Relaxed structures: P63/mmc MoTe2(0001) on Fm-3m Cs2SnCl6(111)

4 cells of MoTe2(0001) on 1 of Cs2SnCl6(111), with [1-210] along [10-1]; the film is strained by +2.6% and +2.6% in the plane and −1.6% along its normal. The learned potential PET-MAD placed the film on the substrate, for up to three pairs of terminations. DFT then relaxed up to 6 Å on each side of the interface, with the rest of the substrate held and the rest of the film rigid, and the same atoms of each slab alone.

The interface (24 Cl, 8 Cs, 16 Mo, 4 Sn and 32 Te atoms), relaxed in r2SCAN+rVV10:
84
Lattice="7.2744 0 0 -3.6372 6.2998 0 0 0 61.44" pbc="T T F"
Cl 1.733 1.007 6.519
Cl 5.534 1.004 6.522
Cs -0.001 4.2 6.505
Cl 3.634 4.295 6.517
Sn 7.271 0.001 7.919
Cl -0.002 1.998 9.352
Cl -1.909 5.303 9.351
Cl 1.906 5.302 9.351
Cs 3.64 2.105 9.452
Cs 0 0 12.423
Cl 3.637 0.098 12.492
Cl 1.904 3.101 12.492
Cl 5.371 3.101 12.492
Sn 3.637 2.1 13.908
Cl 1.904 1.099 15.323
Cl 5.371 1.099 15.323
Cl 3.637 4.102 15.323
Cs 0 4.2 15.393
Cs 3.637 2.1 18.362
Cl 0 2.198 18.432
Cl -1.734 5.201 18.432
Cl 1.734 5.201 18.432
Sn 0 4.2 19.847
Cs 0 0 21.332
Cl -1.734 3.199 21.263
Cl 1.734 3.199 21.263
Cl 0 6.202 21.263
Cs 0.012 4.2 24.295
Cl 1.737 0.996 24.369
Cl 5.561 0.996 24.37
Cl 3.649 4.307 24.37
Sn 0.013 0 25.815
Cs 3.65 2.101 27.117
Cl 0.013 2.017 27.2
Cl -1.878 5.293 27.202
Cl 1.905 5.293 27.203
Te 0.01 0.017 30.61
Te 3.647 0.02 30.615
Te -1.811 3.165 30.614
Te 1.831 3.165 30.614
Mo 1.825 1.065 32.375
Mo 5.47 1.065 32.375
Mo 0.01 4.217 32.365
Mo 3.647 4.221 32.375
Te 0.01 0.017 34.141
Te 3.647 0.014 34.133
Te -1.806 3.169 34.133
Te 1.826 3.169 34.133
Te 1.827 1.067 37.556
Te 5.464 1.067 37.556
Te 0.008 4.217 37.556
Te 3.646 4.217 37.556
Mo 0.008 0.017 39.326
Mo 3.646 0.017 39.326
Mo -1.81 3.166 39.326
Mo 1.827 3.166 39.326
Te 1.827 1.066 41.094
Te 5.464 1.066 41.094
Te 0.009 4.216 41.094
Te 3.646 4.216 41.094
Te 0.008 0.022 44.566
Te 3.645 0.022 44.566
Te -1.811 3.172 44.566
Te 1.826 3.172 44.566
Mo 1.827 1.072 46.336
Mo 5.464 1.072 46.336
Mo 0.008 4.221 46.336
Mo 3.645 4.221 46.336
Te 0.008 0.021 48.104
Te 3.646 0.021 48.104
Te -1.81 3.171 48.104
Te 1.827 3.171 48.104
Te 1.823 1.068 51.472
Te 5.46 1.068 51.472
Te 0.004 4.218 51.472
Te 3.642 4.218 51.472
Mo 0.003 0.018 53.237
Mo 3.64 0.018 53.237
Mo -1.816 3.167 53.237
Mo 1.821 3.167 53.237
Te 1.824 1.068 54.999
Te 5.461 1.068 54.999
Te 0.005 4.218 54.999
Te 3.642 4.218 54.999

The strained slab of P63/mmc MoTe2(0001) alone (16 Mo and 32 Te atoms), relaxed in r2SCAN+rVV10:
48
Lattice="7.2744 0 0 -3.6372 6.2998 0 0 0 38.4" pbc="T T F"
Te -0.003 0.025 7.028
Te 3.635 0.025 7.029
Te -1.821 3.176 7.029
Te 1.815 3.175 7.029
Mo 1.816 1.077 8.792
Mo 5.453 1.077 8.792
Mo -0.004 4.227 8.792
Mo 3.632 4.226 8.793
Te -0.001 0.024 10.556
Te 3.634 0.024 10.555
Te -1.821 3.177 10.556
Te 1.815 3.175 10.556
Te 1.82 1.073 13.929
Te 5.458 1.073 13.929
Te 0.002 4.223 13.929
Te 3.639 4.223 13.929
Mo 0.002 0.023 15.698
Mo 3.639 0.023 15.698
Mo -1.817 3.172 15.698
Mo 1.82 3.172 15.698
Te 1.821 1.072 17.467
Te 5.458 1.072 17.467
Te 0.002 4.222 17.467
Te 3.639 4.222 17.467
Te 0.001 0.028 20.939
Te 3.638 0.028 20.939
Te -1.817 3.178 20.939
Te 1.82 3.178 20.939
Mo 1.82 1.078 22.708
Mo 5.457 1.078 22.708
Mo 0.001 4.228 22.708
Mo 3.639 4.228 22.708
Te 0.002 0.027 24.477
Te 3.639 0.027 24.477
Te -1.817 3.177 24.477
Te 1.82 3.177 24.477
Te 1.816 1.074 27.845
Te 5.454 1.074 27.845
Te -0.002 4.224 27.845
Te 3.635 4.224 27.845
Mo -0.004 0.024 29.609
Mo 3.633 0.024 29.609
Mo -1.822 3.174 29.609
Mo 1.815 3.174 29.609
Te 1.817 1.074 31.372
Te 5.454 1.074 31.372
Te -0.002 4.224 31.372
Te 3.636 4.224 31.372
